Relaxed point defects in CaMgZnP2 (P3m1)

Each is one defect in a periodic cell, named by the atoms that it adds and removes. Nearby atoms may have rearranged, and its site needn't be the most stable one. Unless it was free, the lattice is the bulk crystal's, which may come from another functional.

One P vacancy (Ca10Mg10P19Zn10, charge -3), relaxed in r2SCAN:
49
Lattice="-6.1761 -3.5658 -6.88 -6.1761 -3.5658 6.88 -8.2348 7.1316 0" pbc="T T T"
Ca -6.175 -3.524 -6.726
P -10.368 -1.232 -5.104
P -12.332 2.264 -5.123
Zn -8.131 -2.354 -4.66
Zn -10.329 1.145 -4.369
Zn -14.404 1.15 -4.374
Mg -6.212 -1.198 -3.054
Mg -8.25 -4.699 -2.574
Mg -10.252 -1.244 -2.576
Mg -12.345 2.436 -2.609
Mg -8.194 2.352 -2.6
Mg -14.415 -1.194 -2.53
P -4.167 -2.335 -1.794
P -6.17 1.134 -1.782
P -14.407 1.204 -1.779
P -10.297 1.177 -1.784
P -10.302 -5.934 -1.736
P -12.354 -2.378 -1.728
P -8.198 -2.358 -1.737
P -8.252 4.746 -1.746
Ca -6.159 -3.509 -0.029
Ca -16.506 0.036 0.044
Ca -12.343 -0.028 0.033
Ca -8.182 -0.015 -0.037
Ca -4.134 -0.02 -0.031
Ca -6.178 3.508 0.004
Ca -10.32 3.563 -0.016
Ca -10.28 -3.556 0.129
Ca -14.357 -3.61 0.164
P -8.103 -4.671 1.776
P -6.129 -1.166 1.812
P -14.503 -1.112 1.764
P -10.19 -1.087 1.78
P -12.343 2.322 1.793
P -8.26 2.384 1.785
P -10.325 5.831 1.782
Zn -10.416 -5.851 2.221
Zn -12.335 -2.522 2.217
Zn -8.179 -2.327 2.515
Zn -14.416 1.216 2.521
Zn -10.261 1.212 2.531
Zn -6.2 1.218 2.5
Zn -12.331 4.703 2.509
Mg -8.266 -4.76 4.292
Mg -10.319 -1.202 4.302
Mg -6.163 -1.177 4.344
Mg -12.368 2.371 4.355
P -8.216 -2.362 5.14
P -10.297 1.191 5.146

One P vacancy (Ca10Mg10P19Zn10, charge +1), relaxed in r2SCAN:
49
Lattice="-6.1761 -3.5658 -6.88 -6.1761 -3.5658 6.88 -8.2348 7.1316 0" pbc="T T T"
P -12.352 2.39 -5.153
P -10.278 -1.155 -5.095
Zn -12.37 4.739 -4.551
Zn -8.203 -2.358 -4.35
Zn -14.382 1.206 -4.356
Zn -10.29 1.231 -4.354
Mg -8.243 -4.751 -2.591
Mg -5.997 -1.279 -2.602
Mg -14.389 -1.152 -2.567
Mg -10.269 -1.15 -2.554
Mg -8.209 2.34 -2.584
Mg -12.337 2.581 -2.594
P -12.338 -2.39 -1.798
P -8.158 -2.362 -1.808
P -6.135 1.126 -1.808
P -18.531 1.183 -1.8
P -14.368 1.271 -1.813
P -10.322 1.259 -1.787
P -8.314 4.731 -1.815
Ca -14.41 -3.565 -0.023
Ca -10.298 -3.561 -0.043
Ca -16.462 -0.016 -0.044
Ca -12.344 0.023 -0.02
Ca -8.201 -0.013 -0.017
Ca -6.156 3.548 -0.006
Ca -4.117 0.112 0.108
Ca -14.506 3.508 0.09
Ca -10.185 3.495 0.108
P -12.338 -4.768 1.73
P -14.395 -1.201 1.74
P -10.283 -1.189 1.731
P -6.168 -1.211 1.742
P -12.361 2.38 1.737
P -10.299 5.934 1.731
P -16.505 2.349 1.752
P -8.191 2.367 1.772
Zn -12.337 -2.389 2.499
Zn -8.261 -2.395 2.523
Zn -14.437 1.16 2.522
Zn -10.284 1.18 2.516
Zn -12.349 4.75 2.515
Zn -6.158 1.181 2.551
Mg -10.294 -1.188 4.284
Mg -6.196 -1.227 4.301
Mg -16.662 2.251 4.296
Mg -12.392 2.37 4.293
P -8.281 -2.458 5.07
P -10.299 1.202 5.068
Ca -14.441 3.531 6.827

One P vacancy (Ca10Mg10P19Zn10, charge -1), relaxed in r2SCAN:
49
Lattice="-6.1761 -3.5658 -6.88 -6.1761 -3.5658 6.88 -8.2348 7.1316 0" pbc="T T T"
Ca -14.359 3.508 -6.841
P -10.251 -1.221 -5.108
P -12.292 2.255 -5.131
Zn -4.245 -2.42 -4.57
Zn -14.355 1.164 -4.354
Zn -10.268 1.183 -4.357
Zn -8.471 -2.565 -4.26
Mg -6.117 -1.138 -2.997
Mg -14.401 -1.188 -2.554
Mg -12.326 2.42 -2.6
Mg -8.184 2.379 -2.601
Mg -10.301 -1.172 -2.534
Mg -16.454 2.342 -2.523
P -8.183 -2.353 -1.865
P -4.141 -2.349 -1.801
P -14.378 1.194 -1.77
P -10.277 1.207 -1.777
P -6.168 1.159 -1.782
P -8.238 4.764 -1.775
P -10.303 -5.932 -1.741
P -12.345 -2.376 -1.744
Ca -4.138 -0.022 -0.056
Ca -14.409 -3.511 0.045
Ca -6.145 -3.516 -0.041
Ca -16.482 0.013 0.027
Ca -12.342 0.006 0.03
Ca -8.18 0.005 -0.046
Ca -6.167 3.516 -0.025
Ca -10.301 3.567 -0.027
Ca -10.394 -3.611 0.175
P -8.203 -4.693 1.751
P -6.146 -1.174 1.784
P -14.469 -1.081 1.757
P -10.234 -1.125 1.758
P -12.329 2.398 1.782
P -8.205 2.378 1.772
P -10.268 5.907 1.782
Zn -12.422 -2.473 2.267
Zn -8.214 -2.341 2.498
Zn -14.448 1.247 2.499
Zn -10.254 1.194 2.515
Zn -6.169 1.187 2.51
Zn -12.348 4.754 2.52
Mg -8.264 -4.75 4.285
Mg -10.314 -1.202 4.289
Mg -6.174 -1.182 4.329
Mg -12.346 2.379 4.323
P -8.218 -2.36 5.148
P -10.285 1.195 5.115

One P vacancy (Ca10Mg10P19Zn10, charge -2, atomic moments summing to 0.4 μB), relaxed in r2SCAN:
49
Lattice="-6.1761 -3.5658 -6.88 -6.1761 -3.5658 6.88 -8.2348 7.1316 0" pbc="T T T"
Ca -14.398 3.566 -6.774
P -10.308 -1.236 -5.104
P -12.309 2.263 -5.125
Zn -4.244 -2.362 -4.613
Zn -8.261 -2.438 -4.424
Zn -14.383 1.161 -4.366
Zn -10.295 1.158 -4.367
Mg -6.153 -1.154 -3.033
Mg -8.242 -4.748 -2.551
Mg -10.284 -1.212 -2.557
Mg -12.336 2.426 -2.603
Mg -8.189 2.367 -2.598
Mg -14.408 -1.192 -2.541
P -8.191 -2.354 -1.828
P -4.151 -2.341 -1.803
P -6.168 1.148 -1.776
P -14.397 1.2 -1.774
P -10.287 1.188 -1.781
P -8.248 4.757 -1.755
P -10.306 -5.935 -1.734
P -12.352 -2.381 -1.734
Ca -6.152 -3.511 -0.043
Ca -16.494 0.021 0.033
Ca -12.346 -0.008 0.029
Ca -8.178 -0.005 -0.047
Ca -4.136 -0.023 -0.04
Ca -6.171 3.51 -0.007
Ca -10.312 3.565 -0.019
Ca -14.377 -3.579 0.119
Ca -10.335 -3.583 0.143
P -8.154 -4.681 1.758
P -6.138 -1.176 1.796
P -14.487 -1.095 1.763
P -10.213 -1.101 1.765
P -12.339 2.359 1.79
P -8.232 2.384 1.78
P -10.3 5.873 1.784
Zn -12.388 -2.491 2.229
Zn -8.199 -2.333 2.503
Zn -14.436 1.236 2.511
Zn -10.255 1.207 2.525
Zn -6.181 1.196 2.503
Zn -12.336 4.729 2.516
Mg -8.265 -4.754 4.286
Mg -10.32 -1.204 4.292
Mg -6.169 -1.182 4.335
Mg -12.358 2.373 4.342
P -8.221 -2.361 5.142
P -10.289 1.189 5.134

One Mg vacancy (Ca10Mg9P20Zn10, charge -2), loosely relaxed in r2SCAN:
49
Lattice="-6.1761 -3.5658 -6.88 -6.1761 -3.5658 6.88 -8.2348 7.1316 0" pbc="T T T"
P -10.276 -1.196 -5.131
P -12.367 2.38 -5.122
Zn -14.415 1.187 -4.393
Zn -10.306 1.183 -4.379
Zn -8.079 -2.289 -4.221
Zn -4.288 -2.292 -4.206
Mg -8.248 -4.729 -2.576
Mg -14.416 -1.174 -2.593
Mg -10.274 -1.225 -2.578
Mg -12.328 2.401 -2.57
Mg -8.201 2.378 -2.57
P -12.371 -2.367 -1.802
P -8.256 -2.394 -1.781
P -18.53 1.172 -1.799
P -14.409 1.197 -1.795
P -10.283 1.171 -1.794
P -6.171 1.217 -1.773
P -12.331 4.745 -1.771
P -8.229 4.772 -1.794
Ca -6.18 -3.481 -0.102
Ca -8.152 -0.059 -0.107
Ca -4.17 -0.032 -0.09
Ca -12.361 -7.111 0.007
Ca -14.391 -3.585 0.011
Ca -10.296 -3.573 -0.008
Ca -16.479 0.008 0.019
Ca -12.345 -0.025 0.002
Ca -10.295 3.572 -0.035
Ca -6.167 3.555 -0.022
P -12.348 -4.756 1.68
P -12.351 2.368 1.741
P -8.23 2.354 1.734
P -8.238 -4.748 1.753
P -14.405 -1.207 1.76
P -10.279 -1.199 1.752
P -6.155 -1.187 1.774
P -2.054 -1.186 1.752
Zn -8.23 -2.376 2.506
Zn -14.432 1.186 2.489
Zn -10.279 1.169 2.479
Zn -6.158 1.2 2.492
Zn -12.331 4.759 2.503
Zn -12.342 -2.564 2.669
Mg -10.326 -1.178 4.305
Mg -6.177 -1.188 4.315
Mg -16.49 2.353 4.301
Mg -12.347 2.366 4.29
P -8.243 -2.375 5.074
P -10.281 1.209 5.097

One interstitial P atom (Ca10Mg10P21Zn10, charge +1), loosely relaxed in r2SCAN:
51
Lattice="-6.1761 -3.5658 -6.88 -6.1761 -3.5658 6.88 -8.2348 7.1316 0" pbc="T T T"
P -10.325 -1.201 -5.156
P -12.385 2.288 -5.127
Zn -14.468 1.138 -4.38
Zn -10.348 1.137 -4.366
Zn -8.3 -2.395 -4.348
Zn -12.254 4.515 -4.283
Mg -14.462 -1.226 -2.597
Mg -10.321 -1.199 -2.603
Mg -6.15 -1.173 -2.603
Mg -12.414 2.28 -2.551
Mg -16.476 2.351 -2.627
Mg -8.376 2.404 -2.522
P -8.225 -2.383 -1.855
P -18.546 1.15 -1.854
P -12.389 -2.38 -1.831
P -14.473 1.139 -1.788
P -10.358 1.142 -1.758
P -6.292 1.211 -1.75
P -12.38 4.683 -1.802
P -8.285 4.762 -1.785
Ca -10.274 -3.6 -0.281
Ca -16.532 -0.026 -0.051
Ca -14.46 -3.562 -0.044
Ca -12.419 -0.042 -0.023
Ca -8.272 -0.041 -0.026
Ca -4.128 -0.018 -0.019
Ca -14.442 3.521 -0.028
Ca -10.337 3.527 -0.003
Ca -6.236 3.539 -0.02
P -12.365 -4.74 1.678
P -10.335 -1.271 1.715
P -6.16 -1.194 1.72
P -16.465 2.327 1.748
P -12.384 2.349 1.739
P -8.28 2.316 1.734
P -10.303 5.918 1.716
P -14.516 -1.189 1.763
P -10.517 -3.52 2.354
Zn -14.421 1.174 2.534
Zn -6.206 1.196 2.493
Zn -12.355 4.721 2.491
Zn -8.067 -2.366 2.561
Zn -10.355 1.207 2.557
Zn -12.662 -2.262 2.674
Mg -8.29 -4.751 4.312
Mg -10.347 -1.254 4.3
Mg -6.176 -1.184 4.283
Mg -12.394 2.338 4.284
P -8.238 -2.367 5.087
P -10.34 1.145 5.079
Ca -14.413 3.539 6.842

One interstitial P atom (Ca10Mg10P21Zn10, charge +3), relaxed in r2SCAN:
51
Lattice="-6.1761 -3.5658 -6.88 -6.1761 -3.5658 6.88 -8.2348 7.1316 0" pbc="T T T"
P -6.159 -1.424 -5.154
P -10.388 -1.131 -5.113
P -12.541 2.491 -5.15
P -14.4 3.566 -4.337
Zn -12.071 4.906 -4.262
Zn -8.486 -2.191 -4.244
Zn -14.366 0.864 -4.229
Zn -10.107 1.098 -4.223
Mg -6.163 -1.19 -2.572
Mg -16.437 2.39 -2.617
Mg -12.358 2.397 -2.559
Mg -8.248 2.393 -2.556
Mg -14.425 -1.301 -2.524
Mg -10.396 -1.177 -2.503
P -18.503 1.198 -1.906
P -8.276 -2.348 -1.811
P -4.05 -2.331 -1.791
P -14.405 1.128 -1.809
P -10.309 1.208 -1.789
P -6.181 1.191 -1.817
P -12.37 -2.403 -1.715
Ca -16.462 0.005 -0.055
Ca -4.098 0.049 -0.05
Ca -14.379 3.574 -0.072
Ca -14.437 -3.594 -0.013
Ca -10.271 -3.579 -0.038
Ca -12.368 -0.02 -0.014
Ca -8.248 -0.024 -0.043
Ca -10.239 3.569 -0.023
Ca -6.212 3.557 -0.048
P -14.431 -1.21 1.744
P -10.307 -1.209 1.738
P -6.16 -1.177 1.704
P -1.79 -1.025 1.699
P -16.381 2.409 1.699
P -12.329 2.363 1.705
P -8.232 2.267 1.752
Zn -8.231 -2.358 2.499
Zn -14.383 1.181 2.505
Zn -10.304 1.164 2.509
Zn -6.19 1.166 2.533
Zn -12.353 -2.147 2.625
Zn -12.661 4.573 2.589
Mg -8.16 -4.707 4.29
Mg -10.279 -1.175 4.298
Mg -6.192 -1.13 4.274
Mg -12.293 2.324 4.266
P -8.231 -2.346 5.041
P -14.382 1.188 5.044
P -10.31 1.163 5.139
Ca -14.369 3.587 6.529

One interstitial P atom (Ca10Mg10P21Zn10, charge -1), loosely relaxed in r2SCAN:
51
Lattice="-6.1761 -3.5658 -6.88 -6.1761 -3.5658 6.88 -8.2348 7.1316 0" pbc="T T T"
P -10.401 -1.24 -5.144
P -7.131 -1.021 -5.136
P -12.305 2.265 -5.078
Zn -10.259 1.129 -4.372
Zn -14.399 1.169 -4.373
Zn -8.519 -2.595 -4.273
Zn -11.954 4.436 -4.139
Mg -6.086 -1.249 -2.704
Mg -14.451 -1.174 -2.626
Mg -10.288 -1.177 -2.607
Mg -16.453 2.332 -2.562
Mg -8.245 2.406 -2.581
Mg -12.343 2.281 -2.502
P -10.321 -5.907 -1.805
P -12.383 -2.352 -1.83
P -8.178 -2.397 -1.795
P -14.422 1.161 -1.764
P -10.262 1.155 -1.768
P -6.191 1.16 -1.816
P -12.285 4.669 -1.683
P -8.226 4.77 -1.721
Ca -14.606 -3.429 -0.22
Ca -10.191 -3.427 -0.22
Ca -16.514 0.033 0.012
Ca -12.364 -0.024 0.015
Ca -8.213 -0.018 -0.031
Ca -4.123 -0.01 -0.03
Ca -14.388 3.54 0.021
Ca -10.277 3.543 0.012
Ca -6.21 3.547 -0.033
Ca -12.319 -6.865 0.205
P -6.186 -1.195 1.742
P -10.304 -1.141 1.718
P -12.337 2.37 1.747
P -8.253 2.376 1.727
P -14.455 -1.122 1.754
P -16.331 2.358 1.801
P -10.308 5.87 1.769
P -11.178 -4.639 1.887
Zn -10.313 1.199 2.444
Zn -8.267 -2.405 2.51
Zn -12.425 -2.349 2.516
Zn -14.369 1.213 2.512
Zn -6.229 1.21 2.474
Zn -12.365 4.73 2.504
Mg -10.349 -1.193 4.242
Mg -6.209 -1.174 4.279
Mg -12.424 2.419 4.302
Mg -8.189 -4.724 4.367
P -10.368 1.228 5.012
P -8.276 -2.337 5.064

One interstitial P atom (Ca10Mg10P21Zn10, charge -3), relaxed in r2SCAN:
51
Lattice="-6.1761 -3.5658 -6.88 -6.1761 -3.5658 6.88 -8.2348 7.1316 0" pbc="T T T"
P -12.021 2.11 -5.253
P -10.202 -1.318 -5.113
Zn -8.195 -2.506 -4.608
Zn -14.414 1.257 -4.586
Zn -4.167 -2.31 -4.441
Zn -10.142 1.06 -4.403
P -6.149 -3.534 -4.205
Mg -6.233 -1.294 -2.698
Mg -12.449 2.407 -2.713
Mg -16.328 2.453 -2.658
Mg -10.208 -1.223 -2.569
Mg -14.4 -1.102 -2.589
Mg -8.222 2.353 -2.553
P -10.256 -5.919 -1.804
P -12.347 -2.345 -1.838
P -10.307 1.183 -1.818
P -6.16 1.155 -1.784
P -8.233 4.743 -1.761
P -4.089 -2.358 -1.688
P -8.262 -2.344 -1.556
P -14.389 1.144 -1.602
Ca -6.183 -3.57 0.024
Ca -14.397 -3.498 -0.026
Ca -10.271 -3.507 -0.005
Ca -4.176 -0.084 -0.008
Ca -20.525 0.02 -0.043
Ca -16.426 -0.001 0.004
Ca -12.344 -0.004 -0.013
Ca -8.239 0.02 0
Ca -10.379 3.51 -0.027
Ca -6.12 3.498 -0.023
P -12.346 -4.332 1.618
P -10.585 5.694 1.675
P -8.274 -4.75 1.815
P -6.261 -1.196 1.794
P -14.39 -1.14 1.798
P -10.254 -1.09 1.787
P -12.416 2.288 1.795
P -8.229 2.424 1.754
Zn -12.326 -2.175 2.438
Zn -8.275 -2.353 2.526
Zn -14.461 1.161 2.546
Zn -10.269 1.223 2.533
Zn -6.168 1.186 2.527
Zn -12.488 4.66 2.489
Mg -10.299 -1.189 4.319
Mg -6.161 -1.183 4.333
Mg -12.356 2.379 4.332
Mg -8.26 -4.764 4.36
P -8.232 -2.361 5.115
P -10.273 1.206 5.065

One interstitial P atom (Ca10Mg10P21Zn10, charge -2, atomic moments summing to 0.5 μB), loosely relaxed in r2SCAN:
51
Lattice="-6.1761 -3.5658 -6.88 -6.1761 -3.5658 6.88 -8.2348 7.1316 0" pbc="T T T"
P -12.114 2.234 -5.195
P -10.266 -1.257 -5.13
Zn -8.342 -2.429 -4.561
Zn -14.412 1.186 -4.493
Zn -4.153 -2.34 -4.375
Zn -10.175 1.136 -4.414
P -6.395 -3.548 -4.254
Mg -6.274 -1.263 -2.671
Mg -12.44 2.375 -2.669
Mg -8.141 -4.674 -2.621
Mg -10.238 -1.203 -2.563
Mg -14.398 -1.143 -2.572
Mg -8.212 2.356 -2.572
P -12.341 -2.361 -1.82
P -4.114 -2.369 -1.788
P -18.484 1.202 -1.808
P -10.302 1.191 -1.829
P -6.154 1.175 -1.787
P -8.225 4.74 -1.783
P -8.281 -2.328 -1.553
P -14.396 1.142 -1.649
Ca -10.344 3.49 -0.06
Ca -6.18 -3.568 0.022
Ca -14.356 -3.521 -0.011
Ca -10.248 -3.512 0.007
Ca -4.174 -0.071 -0.043
Ca -16.426 0.002 0.002
Ca -12.333 -0.014 -0.007
Ca -8.229 0.024 0.006
Ca -6.14 3.544 -0.024
P -10.533 5.692 1.615
P -12.268 -4.417 1.665
P -8.235 -4.756 1.794
P -14.362 -1.171 1.777
P -6.209 -1.195 1.783
P -10.228 -1.093 1.788
P -12.382 2.3 1.775
P -8.216 2.402 1.76
Zn -8.236 -2.359 2.514
Zn -12.274 -2.219 2.477
Zn -14.424 1.165 2.519
Zn -10.262 1.217 2.533
Zn -6.178 1.172 2.53
Zn -12.433 4.659 2.523
Mg -10.276 -1.179 4.322
Mg -6.149 -1.187 4.325
Mg -16.471 2.372 4.331
Mg -12.34 2.368 4.318
P -8.22 -2.367 5.109
P -10.27 1.201 5.094
Ca -14.362 3.579 6.81

One interstitial Ca atom (Ca11Mg10P20Zn10, charge +2), loosely relaxed in r2SCAN:
51
Lattice="-6.1761 -3.5658 -6.88 -6.1761 -3.5658 6.88 -8.2348 7.1316 0" pbc="T T T"
P -10.354 -1.149 -5.144
P -12.325 2.372 -5.084
Zn -8.421 -2.256 -4.453
Zn -14.399 0.956 -4.444
Zn -10.221 1.176 -4.363
Ca -14.403 3.566 -3.509
Mg -14.401 -1.219 -2.577
Mg -10.312 -1.201 -2.574
Mg -8.223 2.398 -2.571
Mg -6.171 -0.936 -2.521
Mg -16.674 2.246 -2.504
Mg -12.131 2.247 -2.505
P -8.203 -2.398 -1.867
P -4.133 -2.384 -1.874
P -14.4 1.211 -1.862
P -12.346 -2.379 -1.78
P -8.258 4.759 -1.79
P -10.389 -5.999 -1.731
P -10.185 1.124 -1.72
P -6.159 1.304 -1.728
Ca -14.415 -3.551 -0.029
Ca -10.312 -3.547 -0.005
Ca -16.448 -0.031 -0.011
Ca -12.332 -0.027 0.014
Ca -8.206 -0.028 0.018
Ca -4.12 0.016 -0.009
Ca -10.278 3.546 -0.001
Ca -14.375 3.572 0.017
Ca -6.177 3.602 -0.027
P -8.227 2.295 1.734
P -16.398 2.411 1.703
P -12.345 2.361 1.743
P -12.347 -4.736 1.785
P -14.399 -1.186 1.76
P -10.281 -1.194 1.757
P -6.165 -1.194 1.754
P -10.309 5.923 1.794
Zn -10.094 -5.829 2.401
Zn -8.232 -2.362 2.512
Zn -12.338 -2.301 2.514
Zn -14.39 1.185 2.514
Zn -10.304 1.181 2.513
Zn -6.179 1.167 2.527
Zn -12.421 4.705 2.513
Mg -8.216 -4.732 4.279
Mg -10.271 -1.156 4.304
Mg -6.205 -1.184 4.306
Mg -12.359 2.349 4.295
P -8.253 -2.375 5.092
P -10.288 1.214 5.092
Ca -6.22 -3.585 6.791

One interstitial Zn atom (Ca10Mg10P20Zn11, charge +1, atomic moments summing to 0.5 μB), relaxed in r2SCAN:
51
Lattice="-6.1761 -3.5658 -6.88 -6.1761 -3.5658 6.88 -8.2348 7.1316 0" pbc="T T T"
P -10.283 -1.195 -5.141
P -12.309 2.35 -5.121
Zn -8.251 -2.375 -4.451
Zn -4.096 -2.366 -4.453
Zn -14.399 1.148 -4.435
Zn -10.218 1.159 -4.43
Zn -14.401 3.558 -3.162
Mg -14.393 -1.169 -2.594
Mg -10.266 -1.22 -2.602
Mg -6.175 -0.991 -2.588
Mg -16.634 2.273 -2.579
Mg -12.167 2.271 -2.577
Mg -8.228 2.394 -2.587
P -12.34 -2.365 -1.793
P -8.168 -2.415 -1.842
P -10.208 1.127 -1.757
P -14.401 1.257 -1.84
P -6.163 1.275 -1.76
P -12.413 4.716 -1.84
P -8.266 4.757 -1.786
P -10.367 -5.978 -1.75
Ca -14.405 -3.556 -0.03
Ca -10.297 -3.565 -0.004
Ca -16.47 -0.004 -0.009
Ca -12.321 -0.005 -0.005
Ca -8.209 -0.004 0.012
Ca -4.131 0.008 -0.011
Ca -10.283 3.534 0
Ca -14.403 3.558 0.045
Ca -6.167 3.582 -0.018
Ca -8.263 7.114 -0.001
P -12.351 -4.716 1.75
P -14.392 -1.17 1.737
P -16.464 2.377 1.745
P -8.214 2.362 1.746
P -10.323 5.905 1.748
P -10.268 -1.179 1.752
P -6.183 -1.192 1.762
P -12.349 2.357 1.756
Zn -8.241 -2.38 2.523
Zn -12.33 -2.303 2.467
Zn -14.412 1.195 2.52
Zn -10.278 1.205 2.522
Zn -6.166 1.189 2.509
Zn -12.412 4.718 2.475
Mg -8.259 -4.761 4.289
Mg -10.273 -1.155 4.303
Mg -6.206 -1.186 4.309
Mg -12.37 2.36 4.304
P -8.256 -2.389 5.095
P -10.279 1.227 5.088

P in place of one Ca atom (Ca9Mg10P21Zn10, charge +1), relaxed in r2SCAN:
50
Lattice="-6.1761 -3.5658 -6.88 -6.1761 -3.5658 6.88 -8.2348 7.1316 0" pbc="T T T"
P -10.289 -1.193 -5.091
P -12.311 2.371 -5.125
Zn -4.23 -2.422 -4.455
Zn -8.181 -2.283 -4.392
Zn -14.311 1.186 -4.402
Zn -10.317 1.217 -4.327
Mg -16.378 2.428 -2.675
Mg -14.425 -1.19 -2.557
Mg -10.295 -1.189 -2.559
Mg -6.182 -1.129 -2.564
Mg -12.336 2.39 -2.585
Mg -8.266 2.424 -2.497
P -18.424 1.224 -1.95
P -12.37 -2.396 -1.764
P -8.23 -2.368 -1.802
P -4.151 -2.37 -1.767
P -14.399 1.192 -1.802
P -10.291 1.197 -1.737
P -6.195 1.247 -1.7
P -8.324 4.932 -1.554
P -8.832 6.78 -0.252
Ca -10.321 -3.614 -0.053
Ca -6.171 -3.562 -0.066
Ca -16.511 -0.018 -0.042
Ca -12.338 -0.019 -0.012
Ca -8.245 0.015 0.004
Ca -10.352 3.531 0.046
Ca -14.384 -3.54 0.097
Ca -4.18 -0.026 0.062
Ca -6.148 3.569 0.092
P -10.101 6.05 1.527
P -8.264 -4.77 1.721
P -12.342 -4.68 1.78
P -10.256 -1.226 1.848
P -6.207 -1.208 1.797
P -14.413 -1.132 1.841
P -12.365 2.327 1.798
P -8.245 2.366 1.781
Zn -8.21 -2.425 2.32
Zn -14.445 1.232 2.298
Zn -12.503 4.649 2.548
Zn -12.339 -2.367 2.573
Zn -10.268 1.151 2.579
Zn -6.19 1.192 2.565
Mg -8.335 -4.813 4.217
Mg -10.27 -1.259 4.394
Mg -6.174 -1.238 4.379
Mg -12.371 2.362 4.377
P -10.285 1.138 5.127
P -8.121 -2.542 5.34

P in place of one Ca atom (Ca9Mg10P21Zn10, charge -1), loosely relaxed in r2SCAN:
50
Lattice="-6.1761 -3.5658 -6.88 -6.1761 -3.5658 6.88 -8.2348 7.1316 0" pbc="T T T"
P -12.413 2.192 -5.203
P -10.315 -1.235 -5.148
Zn -14.482 1.138 -4.459
Zn -8.254 -2.42 -4.419
Zn -10.281 1.12 -4.42
Mg -12.378 2.408 -2.66
Mg -14.435 -1.204 -2.594
Mg -10.312 -1.236 -2.596
Mg -6.213 -1.198 -2.58
Mg -16.496 2.342 -2.563
Mg -8.271 2.317 -2.625
P -4.098 -2.354 -1.869
P -8.24 4.657 -1.853
P -12.373 -2.412 -1.805
P -8.261 -2.408 -1.772
P -14.41 1.187 -1.819
P -10.342 1.161 -1.848
P -6.209 1.17 -1.769
P -18.555 1.124 -1.665
Ca -14.446 -3.6 -0.052
Ca -12.386 -0.013 -0.052
Ca -6.234 3.52 -0.076
Ca -10.281 3.568 -0.059
Ca -8.266 -0.032 -0.013
Ca -4.097 0.007 -0.041
Ca -14.413 3.563 -0.029
Ca -10.312 -3.61 0.054
Ca -16.457 0.036 0.053
P -19.411 0.465 0.429
P -14.439 -1.212 1.7
P -10.355 -1.182 1.723
P -8.271 2.323 1.733
P -12.365 2.354 1.727
P -12.478 -4.661 1.79
P -8.15 -4.671 1.789
P -6.184 -1.194 1.765
P -10.361 5.891 1.792
Zn -12.375 4.722 2.397
Zn -10.211 -5.688 2.499
Zn -12.404 -2.349 2.51
Zn -14.416 1.144 2.54
Zn -10.327 1.194 2.489
Zn -6.195 1.158 2.51
Zn -8.267 -2.319 2.561
Mg -10.363 -1.163 4.271
Mg -12.427 2.362 4.313
Mg -8.124 -4.678 4.388
Mg -6.2 -1.268 4.355
P -8.323 -2.314 5.045
P -10.339 1.216 5.078

P in place of one Ca atom (Ca9Mg10P21Zn10, charge -3), loosely relaxed in r2SCAN:
50
Lattice="-6.1761 -3.5658 -6.88 -6.1761 -3.5658 6.88 -8.2348 7.1316 0" pbc="T T T"
P -10.333 -1.238 -5.082
P -6.255 -1.075 -4.989
P -12.287 2.236 -4.978
Zn -8.209 -2.347 -4.459
Zn -14.361 1.178 -4.444
Zn -10.308 1.11 -4.296
Mg -8.284 2.27 -2.574
Mg -16.096 2.583 -2.647
Mg -10.306 -1.255 -2.529
Mg -14.446 -1.187 -2.541
Mg -6.092 -1.171 -2.503
Mg -12.298 2.438 -2.498
P -9.919 -5.68 -2.189
P -8.342 4.617 -1.882
P -12.397 -2.461 -1.775
P -8.197 -2.3 -1.708
P -10.302 1.111 -1.679
P -14.322 1.168 -1.707
P -6.213 1.217 -1.665
P -4.148 -2.395 -1.536
P -19.395 0.645 -0.609
Ca -10.325 -3.684 -0.101
Ca -16.589 0.034 -0.114
Ca -14.432 -3.659 -0.025
Ca -12.39 -0.031 0.025
Ca -4.1 -0.016 0.039
Ca -10.292 3.581 0.032
Ca -6.258 3.631 -0.018
Ca -6.197 -3.578 0.105
Ca -8.246 -0.022 0.052
P -14.474 -1.281 1.731
P -10.378 -1.187 1.749
P -10.225 5.966 1.737
P -8.312 -4.797 1.766
P -6.24 -1.223 1.822
Zn -18.708 1.076 1.767
P -12.414 2.33 1.806
P -8.26 2.346 1.802
Zn -12.301 4.78 2.375
Zn -14.511 1.071 2.54
Zn -10.383 1.207 2.54
Zn -12.402 -2.365 2.554
Zn -8.364 -2.395 2.552
Zn -6.21 1.107 2.575
Mg -10.412 -1.151 4.299
Mg -8.342 -4.804 4.352
Mg -6.192 -1.392 4.442
Mg -12.54 2.478 4.427
P -8.414 -2.371 5.011
P -10.381 1.235 5.091

P in place of one Ca atom (Ca9Mg10P21Zn10, charge -2, atomic moments summing to 0.5 μB), loosely relaxed in r2SCAN:
50
Lattice="-6.1761 -3.5658 -6.88 -6.1761 -3.5658 6.88 -8.2348 7.1316 0" pbc="T T T"
P -10.324 -1.231 -5.098
P -6.264 -1.093 -5.031
P -12.304 2.241 -5.026
Zn -8.223 -2.37 -4.437
Zn -14.385 1.186 -4.432
Zn -10.307 1.121 -4.316
Mg -14.436 -1.195 -2.554
Mg -8.27 2.289 -2.585
Mg -16.205 2.525 -2.618
Mg -10.306 -1.234 -2.548
Mg -6.098 -1.193 -2.531
Mg -12.32 2.449 -2.529
P -10.056 -5.779 -2.068
P -8.315 4.639 -1.866
P -12.38 -2.446 -1.78
P -8.217 -2.325 -1.734
P -10.308 1.137 -1.722
P -14.353 1.169 -1.739
P -6.201 1.198 -1.704
P -4.139 -2.388 -1.572
P -19.445 0.606 -0.43
Ca -14.441 -3.639 -0.024
Ca -10.308 -3.618 -0.03
Ca -16.514 0.012 -0.034
Ca -12.382 -0.024 0.008
Ca -8.248 -0.015 0.028
Ca -4.096 -0.014 0.028
Ca -10.29 3.583 0.021
Ca -6.247 3.596 -0.018
Ca -14.426 3.555 0.073
P -14.456 -1.26 1.724
P -10.364 -1.184 1.745
P -8.286 -4.781 1.775
P -6.229 -1.212 1.791
P -12.399 2.333 1.782
P -8.26 2.349 1.791
P -10.275 5.938 1.772
Zn -18.651 1.112 1.897
Zn -12.337 4.76 2.393
Zn -12.397 -2.372 2.541
Zn -14.484 1.09 2.548
Zn -6.201 1.13 2.548
Zn -10.363 1.205 2.529
Zn -8.341 -2.381 2.559
Mg -10.388 -1.152 4.296
Mg -8.313 -4.79 4.36
Mg -6.236 -1.32 4.37
Mg -12.51 2.405 4.367
P -8.372 -2.366 5.025
P -10.369 1.237 5.096
